Relaxed crystal structures

Mg15BeS16 (I-43m), relaxed in r2SCANh:
{"group": "I-43m", "cell": {"a": 11.209}, "sites": [["Be", "2a", 0, 0, 0], ["Mg", "6b", 0, 0.5, 0.5], ["Mg", "24g", 0.2457, 0.2457, -0.0006], ["S", "8c", 0.112, 0.112, 0.112], ["S", "24g", 0.3729, 0.3729, 0.1238]]}

Mg15BAsS15 (R3m), relaxed in r2SCANh:
{"group": "R3m", "cell": {"a": 15.83, "c": 9.73}, "sites": [["B", "3a", 0, 0, -0.0012], ["As", "3a", 0, 0, 0.2106], ["Mg", "9b", 0.1657, -0.1657, 0.334], ["Mg", "9b", -0.0836, 0.0836, 0.3257], ["Mg", "9b", 0.0806, -0.0806, -0.3314], ["Mg", "18c", -0.2415, 0.003, 0.0047], ["S", "9b", 0.0691, -0.0691, -0.0747], ["S", "9b", -0.084, 0.084, 0.5798], ["S", "9b", 0.1651, -0.1651, -0.4137], ["S", "18c", -0.409, -0.0795, -0.0807]]}

CuMg14BS16 (Cm), relaxed in r2SCANh:
{"group": "Cm", "cell": {"a": 11.105, "b": 15.73, "c": 9.611, "beta": 125.18}, "sites": [["B", "2a", 0.0024, 0, 0.0017], ["Cu", "2a", 0.2388, 0, 0.4785], ["Mg", "2a", 0.4965, 0, -0.0097], ["Mg", "4b", 0.249, 0.2465, 0.5001], ["Mg", "2a", -0.2484, 0, -0.4919], ["Mg", "4b", 0.0041, 0.2453, 0.0006], ["Mg", "4b", 0.3631, 0.1222, 0.2449], ["Mg", "4b", -0.114, 0.1191, 0.2537], ["Mg", "4b", 0.1265, 0.1239, -0.246], ["Mg", "4b", -0.3745, 0.1181, -0.2518], ["S", "2a", 0.2031, 0, 0.2089], ["S", "2a", 0.0013, 0, -0.207], ["S", "4b", -0.1044, 0.103, -0.0024], ["S", "2a", 0.4833, 0, 0.7304], ["S", "2a", -0.2515, 0, -0.748], ["S", "4b", -0.1224, 0.3717, 0.0029], ["S", "4b", 0.62, 0.125, 0.4939], ["S", "4b", 0.1298, 0.1199, 0.5057], ["S", "4b", -0.2458, 0.2461, 0.2489], ["S", "4b", -0.4947, 0.2478, -0.2487]]}

CuMg14BS16 (I-42m), relaxed in r2SCANh:
{"group": "I-42m", "cell": {"a": 11.135, "c": 11.094}, "sites": [["B", "2a", 0, 0, 0], ["Cu", "2b", 0, 0, 0.5], ["Mg", "4c", 0, 0.5, 0], ["Mg", "8i", 0.2478, 0.2478, -0.0027], ["Mg", "16j", 0.242, -0.0051, 0.2496], ["S", "8i", 0.1032, 0.1032, 0.1029], ["S", "8i", 0.3751, 0.3751, 0.1176], ["S", "16j", 0.373, 0.1241, 0.3706]]}

Mg12BeS13 (R3), relaxed in r2SCANh:
{"group": "R3", "cell": {"a": 14.257, "c": 9.687}, "sites": [["Be", "3a", 0, 0, 0.0007], ["Mg", "9b", 0.2265, -0.0758, 0.0044], ["Mg", "9b", -0.2268, 0.0762, -0.0021], ["Mg", "9b", 0.5418, 0.1576, 0.0057], ["Mg", "9b", -0.5414, -0.1559, -0.006], ["S", "3a", 0, 0, 0.2246], ["S", "9b", 0.5515, 0.1729, 0.2592], ["S", "9b", 0.2354, -0.0753, 0.2559], ["S", "9b", -0.2302, 0.0772, 0.249], ["S", "9b", -0.5382, -0.1522, 0.2466]]}

CuMg12BS14 (P1), relaxed in r2SCANh:
{"group": "P1", "cell": {"a": 8.761, "b": 8.758, "c": 8.758, "alpha": 72.59, "beta": 72.62, "gamma": 72.62}, "sites": [["B", "1a", 0.0005, -0.0027, 0.001], ["Cu", "1a", 0.7959, 0.6593, 0.0677], ["Mg", "1a", 0.5851, 0.282, 0.1483], ["Mg", "1a", 0.3516, 0.9223, 0.2108], ["Mg", "1a", 0.1437, 0.5829, 0.2728], ["Mg", "1a", 0.9228, 0.2182, 0.3446], ["Mg", "1a", 0.7181, 0.86, 0.4127], ["Mg", "1a", 0.5057, 0.5005, 0.4945], ["Mg", "1a", 0.2789, 0.1485, 0.5804], ["Mg", "1a", 0.0612, 0.7855, 0.6592], ["Mg", "1a", 0.8638, 0.4254, 0.7179], ["Mg", "1a", 0.6556, 0.0563, 0.794], ["Mg", "1a", 0.4271, 0.7155, 0.8647], ["Mg", "1a", 0.2103, 0.35, 0.9242], ["S", "1a", 0.9265, 0.8069, 0.156], ["S", "1a", 0.7033, 0.4304, 0.2551], ["S", "1a", 0.4705, 0.0542, 0.3424], ["S", "1a", 0.261, 0.6971, 0.422], ["S", "1a", 0.0522, 0.3447, 0.471], ["S", "1a", 0.8406, 0.9836, 0.5471], ["S", "1a", 0.6274, 0.628, 0.6252], ["S", "1a", 0.4243, 0.2624, 0.6987], ["S", "1a", 0.1647, 0.9266, 0.8072], ["S", "1a", 0.9781, 0.5517, 0.8498], ["S", "1a", 0.8097, 0.1621, 0.9259], ["S", "1a", 0.5587, 0.832, 0.9893], ["S", "1a", 0.3459, 0.469, 0.051], ["S", "1a", 0.1045, 0.1015, 0.1032]]}
